Relaxed structures: MgPSe3 on SnSb2Te4

In the stack, the two sheets are strained by up to about 3% to share a cell.

The stack (Mg8P8Sb18Se24Sn9Te36), relaxed in r2SCAN+rVV10:
103
Lattice="12.8722 0 0 -6.4361 11.1476 0 0 0 32.1524" pbc="T T F"
Te 2.144 3.714 6.984
Te 6.435 3.714 6.983
Te 10.726 3.714 6.984
Te -0.001 7.43 6.984
Te 4.289 7.431 6.984
Te 8.58 7.431 6.984
Te -2.147 11.146 6.984
Te 2.144 11.146 6.984
Te 6.435 11.146 6.983
Sb 2.144 1.237 8.649
Sb 6.435 1.237 8.648
Sb 10.726 1.237 8.649
Sb -0.001 4.953 8.649
Sb 4.289 4.953 8.648
Sb 8.58 4.953 8.648
Sb -2.146 8.669 8.649
Sb 2.144 8.669 8.649
Sb 6.435 8.669 8.649
Te -0.001 2.475 10.641
Te 4.289 2.476 10.642
Te 8.58 2.476 10.642
Te -2.147 6.192 10.643
Te 2.144 6.191 10.643
Te 6.435 6.192 10.641
Te -4.292 9.908 10.642
Te -0.001 9.908 10.642
Te 4.29 9.908 10.642
Sn 8.583 -0.001 12.531
Sn 12.871 -0.001 12.53
Sn 2.144 3.714 12.531
Sn 6.435 3.715 12.528
Sn 10.727 3.713 12.53
Sn -4.292 7.433 12.531
Sn -0.001 7.431 12.529
Sn 4.291 7.432 12.53
Sn -2.148 11.146 12.53
Te 2.145 1.236 14.42
Te 6.435 1.238 14.417
Te 10.724 1.235 14.417
Te 0 4.954 14.418
Te 4.287 4.952 14.415
Te 8.582 4.953 14.416
Te -2.149 8.668 14.416
Te 2.145 8.669 14.417
Te 6.435 8.671 14.419
Sb -0.003 2.474 16.409
Sb 4.292 2.473 16.405
Sb 8.58 2.48 16.406
Sb -2.145 6.188 16.409
Sb 2.144 6.194 16.408
Sb 6.434 6.191 16.408
Sb -4.293 9.911 16.407
Sb -0.004 9.908 16.41
Sb 4.293 9.905 16.407
Te 0.001 0.003 18.085
Te -2.144 3.714 18.085
Te 2.137 3.71 18.055
Te 6.438 3.719 18.078
Te 0 7.434 18.085
Te 4.296 7.428 18.084
Te 8.571 7.423 18.057
Te -2.141 11.146 18.083
Te 2.135 11.143 18.057
Se 2.49 0.152 21.722
Se -0.762 2.07 21.715
Se 5.665 2.066 21.721
Se 8.854 3.862 21.713
Se -0.718 5.725 21.715
Se 5.715 5.729 21.713
Se 2.441 7.649 21.721
Se -0.798 9.434 21.718
Se 5.636 9.433 21.719
Se 8.939 0.162 21.756
Se 2.429 3.865 21.76
Se -3.982 7.644 21.75
P 0.308 3.886 22.33
P 6.744 3.885 22.321
P -2.905 9.465 22.331
P 3.529 9.456 22.331
Mg 0.319 0.18 23.395
Mg 6.754 0.18 23.396
Mg -2.898 5.751 23.396
Mg 3.538 5.757 23.396
Mg 3.537 2.037 23.491
Mg 9.974 2.039 23.491
Mg 0.318 7.612 23.488
Mg 6.752 7.611 23.49
P 0.309 3.886 24.545
P 6.745 3.885 24.539
P -2.906 9.463 24.545
P 3.529 9.458 24.545
Se 4.607 0.127 25.149
Se 11.043 0.123 25.147
Se 1.34 2.045 25.15
Se 7.778 2.047 25.148
Se -1.802 3.912 25.149
Se 4.638 3.913 25.149
Se 1.384 5.7 25.147
Se 7.823 5.698 25.144
Se -1.874 7.621 25.148
Se -5.017 9.487 25.149
Se 1.419 9.485 25.149
Se 4.561 7.617 25.15
